Relaxed structures: amorphous Hf57Ti23W20 oxide

A learned potential made each cell by melting and quenching, and DFT then relaxed it at 0 K.

A cell of the glass, with its volume free (Hf18O68Ti7W6), relaxed in r2SCAN+rVV10:
99
Lattice="10.8551 0 0 0 10.8551 0 0 0 10.8551" pbc="T T T"
O 3.8 8.103 0.122
Ti 10.579 10.143 0.096
O 1.686 3.916 0.192
Hf 7.284 5.938 0.271
W 3.392 4.567 0.439
Hf 10.726 5.165 0.718
O 3.559 10.737 0.677
O 1.178 9.392 0.826
O 7.26 9.457 0.803
O 9.059 6.098 0.972
O 8.258 2.264 1.083
Hf 5.194 9.275 1.232
O 5.965 7.305 1.38
O 9.74 0.195 1.456
O 6.39 4.591 1.527
Ti 6.456 2.406 1.576
O 3.91 3.22 1.6
O 3.626 5.869 1.588
O 0.985 6.661 1.563
W 10.193 2.156 1.72
O 1.093 1.625 1.778
O 5.824 0.739 1.894
Ti 2.344 0.005 2.106
O 10.104 8.615 2.347
O 10.319 3.888 2.377
W 1.013 8.226 2.485
O 2.789 9.038 2.602
Hf 5.431 5.916 2.794
O 3.373 1.003 3.164
O 5.252 9.627 3.331
O 9.664 1.709 3.408
O 1.709 4.544 3.372
O 0.866 10.254 3.361
O 6.519 2.599 3.488
Hf 3.102 3.141 3.593
Hf 9.547 10.273 3.637
O 7.042 6.297 3.885
O 4.431 7.283 3.884
O 7.706 0.245 4.011
Hf 5.558 0.77 4.008
O 4.557 4.525 4.087
O 0.985 7.795 4.287
O 9.713 5.797 4.664
O 9.279 8.755 4.809
Hf 8.252 2.077 4.867
Hf 0.416 4.473 4.871
O 4.251 2.236 5.047
W 4.818 8.68 4.966
O 7.709 3.977 5.219
Ti 7.942 5.776 5.286
O 10.645 0.298 5.372
O 1.867 3.056 5.35
Hf 1.483 9.879 5.396
O 10.068 2.959 5.647
Hf 5.655 3.731 5.628
O 5.524 10.376 5.703
O 6.429 1.789 5.778
O 3.246 8.706 5.768
Hf 10.335 7.506 5.904
O 6.083 7.89 5.928
O 2.737 0.349 5.991
O 0.686 5.713 6.487
O 8.584 0.942 6.631
O 6.376 5.455 6.644
Ti 10.36 1.529 6.787
Hf 2.882 2.123 6.767
O 8.573 6.913 6.814
O 0.45 8.953 6.759
O 4.407 3.541 7.223
Hf 6.714 0.445 7.315
O 1.137 1.425 7.657
Hf 6.739 7.163 7.683
O 6.997 9.3 7.977
O 6.908 2.492 8.138
O 4.895 0.851 8.175
O 1.831 3.837 8.157
O 1.805 7.399 8.227
Ti 1.269 5.576 8.351
O 4.733 7.269 8.369
O 9.861 2.425 8.495
O 2.971 9.577 8.942
Hf 5.096 2.807 8.974
W 3.28 7.709 9.292
O 7.798 0.41 9.388
Hf 0.911 2.494 9.436
O 3.154 1.909 9.477
O 10.823 5.429 9.546
Ti 3.891 0.064 9.681
Hf 8.203 2.631 9.745
O 7.198 7.486 9.691
O 7.717 4.537 9.795
O 2.675 5.96 9.899
O 9.344 9.154 9.921
W 7.539 9.491 9.872
O 0.468 0.617 10.103
O 4.731 4.51 10.084
O 5.498 9.962 10.096
O 6.15 2.306 10.596
O 10.22 3.09 10.843

A cell of the glass, with its volume free (Hf17O66Ti7W6), relaxed in r2SCAN+rVV10:
96
Lattice="10.8015 0 0 0 10.8015 0 0 0 10.8015" pbc="T T T"
W 9.922 9.82 0.193
O 3.167 7.877 0.362
O 0.872 9.615 0.386
O 9.407 0.673 0.683
O 0.41 4.777 0.777
O 3.408 5.31 0.892
O 9.188 3.41 1.011
Hf 7.069 3.68 0.969
O 2.839 -0.001 1.391
O 6.429 8.076 1.384
O 9.354 8.818 1.536
O 0.747 7.259 1.643
O 0.85 1.94 1.679
O 3.435 2.802 1.723
O 6.779 5.476 1.673
Ti 1.896 5.774 1.727
Hf 2.248 8.793 1.849
O 7.078 1.968 2.169
W 2.472 1.443 2.315
Ti 10.324 4.141 2.408
O 9.525 5.652 2.667
O 1.426 4.521 3.003
O 2.7 6.931 3.103
O 4.655 0.905 3.194
Ti 6.703 6.635 3.166
Hf 10.208 7.598 3.233
O 0.805 9.212 3.292
O 5.251 7.483 3.589
O 8.14 7.679 3.569
O 3.406 9.331 3.598
W 6.359 1.393 3.703
O 5.575 3.285 3.835
O 7.002 10.46 3.906
O 2.135 0.941 4.075
O 10.322 3.426 4.188
Ti 3.634 7.638 4.485
O 6.658 5.438 4.647
O 9.73 9.063 4.738
O 0.258 6.386 4.818
Ti 7.939 9.123 4.917
O 7.664 1.93 5.047
Hf 3.882 10.723 4.976
O 3.201 3.735 5.086
Hf 1.215 4.521 5.065
W 4.927 4.363 5.179
Hf 0.795 10.025 5.179
O 4.247 6.046 5.433
O 5.354 1.149 5.564
O 6.938 7.818 5.765
O 2.083 8.102 5.769
O 10.413 0.685 5.867
Hf 9.511 2.591 5.884
O 4.538 9.053 6.001
Ti 7.829 5.91 6.295
O 2.443 10.569 6.347
O 8.552 4.267 6.487
O 0.528 3.244 6.556
O 9.204 6.984 6.626
O 7.941 10.074 6.606
O 5.678 3.742 6.666
O 1.654 5.468 6.814
Hf 0.404 7.106 6.908
Hf 6.834 1.121 6.962
O 0.178 9.2 7.009
Hf 6.058 8.376 7.444
Ti 2.924 8.9 7.428
O 8.684 1.613 7.566
O 6.682 6.074 7.73
Hf 9.738 10.596 7.75
O 5.879 10.404 7.91
O 4.325 7.65 8.053
Hf 0.975 4.214 8.337
O 1.9 7.749 8.418
O 5.958 2.002 8.566
O 10.53 5.871 8.601
Hf 6.008 4.286 8.752
O 4.064 4.527 8.763
O 3.504 10.094 8.814
O 10.06 3.463 9.237
O 10.728 0.63 9.255
W 4.836 0.446 9.378
O 6.753 8.393 9.404
O 9.235 9.332 9.367
Hf 3.38 6.691 9.627
O 2.001 5.295 9.688
O 1.621 2.803 9.761
O 3.778 1.712 10.01
O 7.704 4.437 9.964
O 5.46 6.152 10.101
Hf 9.638 5.185 10.26
Hf 3.358 3.664 10.489
Hf 10.685 2.106 10.561
O 5.469 3.508 10.684
O 8.594 6.821 10.744
W 6.815 7.209 10.736
O 5.616 10.629 10.767

A cell of the glass, with its volume free (Hf18O68Ti7W6), relaxed in r2SCAN+rVV10:
99
Lattice="10.6495 0 0 0 10.6495 0 0 0 10.6495" pbc="T T T"
O 5.513 2.533 0.005
Hf 6.327 5.302 0.164
O 1.756 6.606 0.202
O 6.771 9.714 0.246
O 2.519 10.458 0.304
Hf 9.534 4.39 0.542
W 6.202 0.779 0.554
O 0.867 3.752 0.553
O 3.808 8.365 0.573
O 0.514 1.305 0.678
O 9.329 10.11 0.706
Ti 9.242 1.349 0.817
Ti 0.385 6.977 1.394
O 4.723 0.341 1.454
O 7.828 5.219 1.531
Hf 3.442 6.536 1.454
O 9.086 7.638 1.479
O 0.708 8.825 1.551
Hf 2.118 2.439 1.667
O 9.068 2.875 1.82
O 7.337 1.102 1.937
O 5.174 5.348 1.89
O 10.307 5.353 2.327
Hf 3.454 9.72 2.26
O 2.892 4.503 2.357
O 2.134 0.596 2.686
O 3.979 2.345 2.683
O 1.745 6.704 2.735
Hf 9.481 9.236 2.743
O 9.647 0.68 2.857
O 4.368 7.763 2.941
O 6.471 3.245 3.022
W 4.842 3.863 3.013
O 7.446 9.102 3.069
O 0.96 2.873 3.337
Hf 8.47 5.782 3.41
O 5.125 9.953 3.569
Hf 8.31 2.177 3.749
Hf 1.223 4.871 3.654
O 6.699 6.688 3.806
W 6.006 8.437 3.966
Hf 0.687 0.836 4.08
O 9.358 7.562 4.059
O 0.32 9.476 4.163
O 8.504 4.057 4.319
O 4.612 4.406 4.714
O 3.15 10.019 4.745
O 7.004 1.326 4.97
O 10.516 5.535 5.002
O 9.745 1.502 5.243
O 2.028 7.309 5.492
Hf 0.048 7.826 5.529
O 1.918 4.22 5.625
O 7.048 9.104 5.625
O 5.041 7.856 5.723
O 3.775 2.017 5.833
O 1.485 0.752 5.97
Ti 3.605 3.8 6.185
W 3.334 0.206 6.281
Hf 7.021 0.353 6.586
Ti 3.364 7.434 6.615
O 10.22 9.329 6.715
Hf 0.109 4.541 6.814
O 5.121 10.591 6.755
O 3.968 5.602 6.974
Hf 10.467 0.616 7.094
W 6.36 8.066 7.248
O 7.153 6.547 7.284
O 10.53 6.547 7.285
O 2.974 9.249 7.259
O 8.84 3.872 7.428
O 0.498 2.641 7.487
O 8.589 1.182 7.656
O 6.341 2.324 7.921
O 3.807 3.497 8.077
O 7.413 9.269 8.132
O 3.04 0.878 8.273
O 2.555 6.957 8.29
O 4.92 8.072 8.374
W 7.967 2.769 8.577
O 1.371 4.704 8.603
Ti 3.197 5.272 8.716
O 0.383 0.56 9.027
Hf 0.617 7.13 9.06
Ti 4.287 2.017 9.212
Hf 1.032 2.525 9.442
O 1.632 8.899 9.381
Hf 3.555 9.482 9.413
O 5.079 0.318 9.522
O 9.966 8.612 9.49
O 9.664 2.819 9.799
O 7.601 4.169 9.774
O 7.796 1.421 10.096
O 4.25 5.539 10.219
O 6.914 6.981 10.18
O 2.916 2.498 10.375
O 10.038 6.137 10.355
Hf 8.237 8.446 10.42
Ti 0.686 10.017 10.547

A cell of the glass, with its volume free (Hf17O69Ti7W7), relaxed in r2SCAN+rVV10:
100
Lattice="11.0216 0 0 0 11.0216 0 0 0 11.0216" pbc="T T T"
O 8.246 6.535 0.284
W 10.379 10.298 0.285
O 8.853 3.095 0.379
O 1.279 6.318 0.737
Hf 3.427 6.5 0.716
O 1.175 3.095 0.803
W 3.111 10.547 0.797
O 10.634 1.019 0.953
O 5.023 5.228 1.09
O 4.06 2.731 1.161
O 4.811 10.864 1.304
O 2.795 8.908 1.431
O 10.357 5.097 1.616
Hf 6.448 6.73 1.629
O 7.269 8.655 1.684
O 0.245 9.545 1.671
O 2.19 0.55 2.009
O 4.677 7.55 2.124
Hf 8.8 3.951 2.183
Hf 5.515 3.518 2.288
O 7.264 2.36 2.539
O 7.038 4.894 2.49
Ti 1.12 5.35 2.455
Hf 0.874 1.931 2.624
O 2.69 6.285 2.673
O 9.007 10.041 2.866
O 9.967 2.59 3.035
O 1.904 3.754 3.15
Ti 5.076 0.152 3.2
Hf 8.567 0.929 3.321
Ti 10.833 9.352 3.538
O 10.854 0.376 3.583
O 4.583 1.898 3.623
O 7.008 7.079 3.616
Hf 3.339 8.085 3.598
O 6.787 10.761 3.599
Ti 7.793 8.831 3.712
O 3.888 10.094 3.791
O 0.374 6.031 3.923
O 9.593 7.914 3.946
O 1.421 8.755 3.895
O 4.94 4.399 3.969
O 9.002 5.041 3.981
Hf 3.308 3.145 4.553
O 1.623 1.843 4.7
Hf 6.984 5.307 4.693
O 5.032 8.148 4.87
W 9.946 6.19 5.145
O 8.838 1.199 5.229
O 2.939 6.915 5.371
O 7.542 3.476 5.528
O 7.715 9.18 5.513
O 10.535 9.91 5.49
Hf 11.004 0.965 5.551
O 8.294 6.396 5.9
O 5.728 5.871 6.179
O 10.582 4.991 6.303
W 4.481 7.169 6.293
O 10.816 7.532 6.291
O 3.643 3.479 6.405
O 10.362 2.471 6.655
W 8.222 2.474 6.911
O 5.888 0.044 7.006
W 0.043 9.115 7.09
O 0.744 11.002 7.201
Hf 7.603 10.013 7.282
O 4.713 8.542 7.519
O 8.449 0.754 7.653
O 6.478 2.401 7.672
O 1.741 8.613 7.679
O 3.388 0.717 7.813
O 3.758 6.187 7.833
O 8.804 3.712 8.049
Hf 10.981 3.9 8.028
O 1.514 5.272 7.96
O 9.574 9.258 8.039
Hf 3.316 4.257 8.19
W 5.087 1.17 8.265
O 1.782 2.865 8.436
Ti 1.948 7.011 8.654
Hf 1.555 0.89 8.841
O 6.982 9.067 8.959
O 4.362 2.74 9.216
O 10.762 1.957 9.317
O 0.324 7.086 9.316
Hf 4.891 8.865 9.458
O 5.485 0.108 9.61
O 10.598 4.554 9.926
O 3.258 7.49 9.944
O 0.487 10.411 9.91
O 3.294 9.965 10.085
O 3.048 4.743 10.333
O 2.512 1.132 10.595
Ti 10.515 2.848 10.846
O 5.822 7.717 10.778
Hf 7.848 8.561 10.809
Ti 2.936 2.989 10.903
O 9.901 8.401 10.948
O 8.606 10.517 10.937
Hf 10.395 6.35 10.962

A cell of the glass, with its volume free (Hf18O68Ti7W6), relaxed in r2SCAN+rVV10:
99
Lattice="10.8338 0 0 0 10.8338 0 0 0 10.8338" pbc="T T T"
O 6.491 4.609 0.137
Ti 2.218 1.184 0.243
O 1.318 10.348 0.182
Hf 10.071 0.213 0.432
O 1.47 4.334 0.531
W 4.087 7.548 0.452
O 8.051 0.099 0.824
O 0.684 1.93 0.803
O 0.425 6.574 1.157
Hf 9.387 7.504 1.175
O 5.593 10.554 1.409
O 5.216 6.602 1.489
Hf 8.003 4.562 1.622
O 7.615 8.355 1.617
O 10.106 4.17 1.672
O 4.516 3.754 1.75
O 3.56 8.713 1.768
O 3.199 0.982 1.883
W 1.043 5.254 2.311
Ti 7.268 9.898 2.282
O 10.359 0.372 2.442
O 2.766 5.787 2.483
O 7.686 2.74 2.742
O 8.79 6.149 2.679
Hf 4.023 10.249 2.939
Hf 3.247 2.768 2.971
O 6.46 4.915 3.029
O 10.164 8.377 2.986
Ti 4.743 5.707 3.125
O 1.368 3.542 3.2
O 1.6 9.845 3.543
O 5.891 9.612 3.574
O 8.441 10.354 3.65
O 0.321 5.895 3.82
W 10.722 9.942 3.805
Hf 8.793 1.526 3.907
O 4.769 1.626 4.013
Hf 6.178 3.263 4.195
O 4.248 4.165 4.218
O 4.894 7.074 4.189
O 2.27 1.613 4.347
Hf 9.456 6.849 4.593
O 9.669 3.198 4.675
O 10.541 0.679 4.942
O 3.861 10.038 4.943
O 7.628 7.327 4.953
O 7.324 1.619 5.233
Hf 0.729 2.625 5.209
Hf 6.069 8.431 5.184
O 10.128 8.797 5.404
O 7.021 4.197 5.646
O 2.293 7.916 5.609
Hf 3.645 0.963 5.69
O 1.694 4.396 5.763
O 7.375 9.69 6.303
O 9.545 5.719 6.381
O 4.225 5.926 6.483
O 4.019 3.053 6.641
Hf 8.691 3.861 6.59
O 1.907 1.406 6.753
W 3.079 4.596 6.857
O 4.938 8.343 6.86
O 10.479 2.767 7.003
W 3.239 7.717 7.015
Ti 9.219 9.385 6.982
Hf 7.04 0.679 7.129
O 9.097 0.389 7.281
O 4.974 0.871 7.275
O 7.649 2.462 7.942
O 2.349 6.217 7.888
Hf 0.182 1.078 7.976
O 8.774 8.042 8.055
O 0.094 9.844 8.05
O 2.599 8.903 8.22
O 7.962 4.843 8.342
O 2.551 3.93 8.532
Hf 3.711 2.073 8.614
Hf 9.334 6.269 8.741
O 5.278 3.447 9.05
O 6.999 10.611 9.047
O 1.929 1.188 9.19
O 0.292 7.092 9.175
Ti 7.195 3.543 9.432
O 10.713 4.61 9.375
Hf 1.028 8.912 9.587
O 10.099 1.507 9.719
Hf 1.669 5.649 9.815
O 4.457 0.457 9.861
O 5.106 8.489 10.264
O 3.77 5.678 10.407
W 6.125 0.304 10.53
O 2.338 7.578 10.513
O 3.431 2.627 10.594
O 6.472 2.002 10.677
O 8.632 3.394 10.725
O 8.708 6.228 10.668
Ti 10.528 3.416 10.825
Ti 4.686 4.11 10.818
O 10.041 9.069 10.807

A cell of the glass, with its volume free (Hf18O70Ti8W6), relaxed in r2SCAN+rVV10:
102
Lattice="10.9542 0 0 0 10.9542 0 0 0 10.9542" pbc="T T T"
O 7.785 5.891 0.012
O 5.1 2.014 0.117
O 10.487 7.708 0.222
O 2.547 3.629 0.319
Hf 9.089 4.25 0.405
O 3.808 9.337 0.432
O 10.935 5.172 0.5
W 7.566 0.081 0.582
O 3.05 6.281 1.037
O 7.46 3.159 1.126
O 8.71 9.834 1.086
Hf 3.292 1.743 1.22
W 4.148 7.759 1.225
W 5.779 3.747 1.369
Ti 1.052 3.878 1.366
O 10.293 2.953 1.503
O 5.936 7.623 1.543
O 6.883 0.634 2.132
Hf 10.707 6.551 2.067
O 8.938 5.313 2.171
Ti 7.556 6.644 2.166
O 10.743 -0.001 2.304
O 6.178 5.174 2.339
O 9.053 7.742 2.342
O 1.606 2.312 2.363
O 4.51 3.005 2.406
O 0.756 8.248 2.417
O 3.536 0.465 2.689
O 1.113 5.035 2.768
O 3.467 8.274 2.796
Ti 9.895 9.426 2.867
Hf 10.73 1.741 3.099
O 8.657 2.111 3.63
O 8.444 9.974 3.696
O 7.278 6.959 3.971
Hf 1.793 8.418 4.124
Hf 7.342 0.547 4.201
O 10.882 6.607 4.376
Ti 3.581 0.711 4.514
O 10.636 3.551 4.509
O 2.53 6.459 4.519
O 5.453 1.073 4.597
O 10.748 9.168 4.554
O 2.106 10.337 4.835
Hf 1.09 5.003 4.863
O 10.426 1.132 5.088
O 5.246 5.347 5.068
O 7.988 4.467 5.172
O 2.792 2.168 5.26
W 8.984 3.02 5.33
O 3.755 8.244 5.408
Ti 7.044 6.195 5.52
W 3.985 6.399 5.797
O 7.658 1.845 5.903
O 7.017 10.306 5.904
O 2.848 4.701 6.051
Hf 10.341 7.416 6.232
Hf 0.081 10.579 6.155
O 1.243 8.39 6.342
O 4.139 10.901 6.277
O 5.778 7.277 6.419
O 8.464 6.679 6.601
O 0.201 5.451 6.651
O 9.553 9.274 6.746
Hf 5.849 0.843 6.826
O 5.053 2.753 6.8
Ti 3.293 3.095 6.839
Hf 2.937 9.445 6.862
O 9.612 3.164 7.074
O 1.695 0.001 7.403
O 3.685 6.524 7.596
Hf 7.759 9.546 7.677
O 1.608 2.758 7.841
O 10.283 0.648 7.898
O 7.531 0.507 8.152
O 5.702 9.595 8.151
Hf 0.23 4.297 8.368
O 10.589 7.52 8.399
O 6.251 5.592 8.507
Hf 5.334 7.564 8.46
O 4.865 1.143 8.672
Hf 8.835 1.941 8.667
O 3.84 3.861 8.715
O 3.433 9.027 8.721
O 7.386 7.795 8.81
Hf 1.059 1.082 8.996
O 7.072 2.984 8.956
Ti 7.821 6.013 9.113
O 9.301 4.711 9.246
Ti 5.317 2.867 9.306
O 1.531 5.408 9.258
O 8.949 9.619 9.479
O 10.694 2.575 9.612
W 10.462 8.715 9.73
O 0.728 10.016 9.78
Hf 4.356 10.467 9.764
Hf 3.286 5.303 10.096
O 4.49 7.029 10.192
O 2.714 0.809 10.355
O 8.542 1.312 10.626
O 6.213 10.26 10.647
O 5.186 4.482 10.775
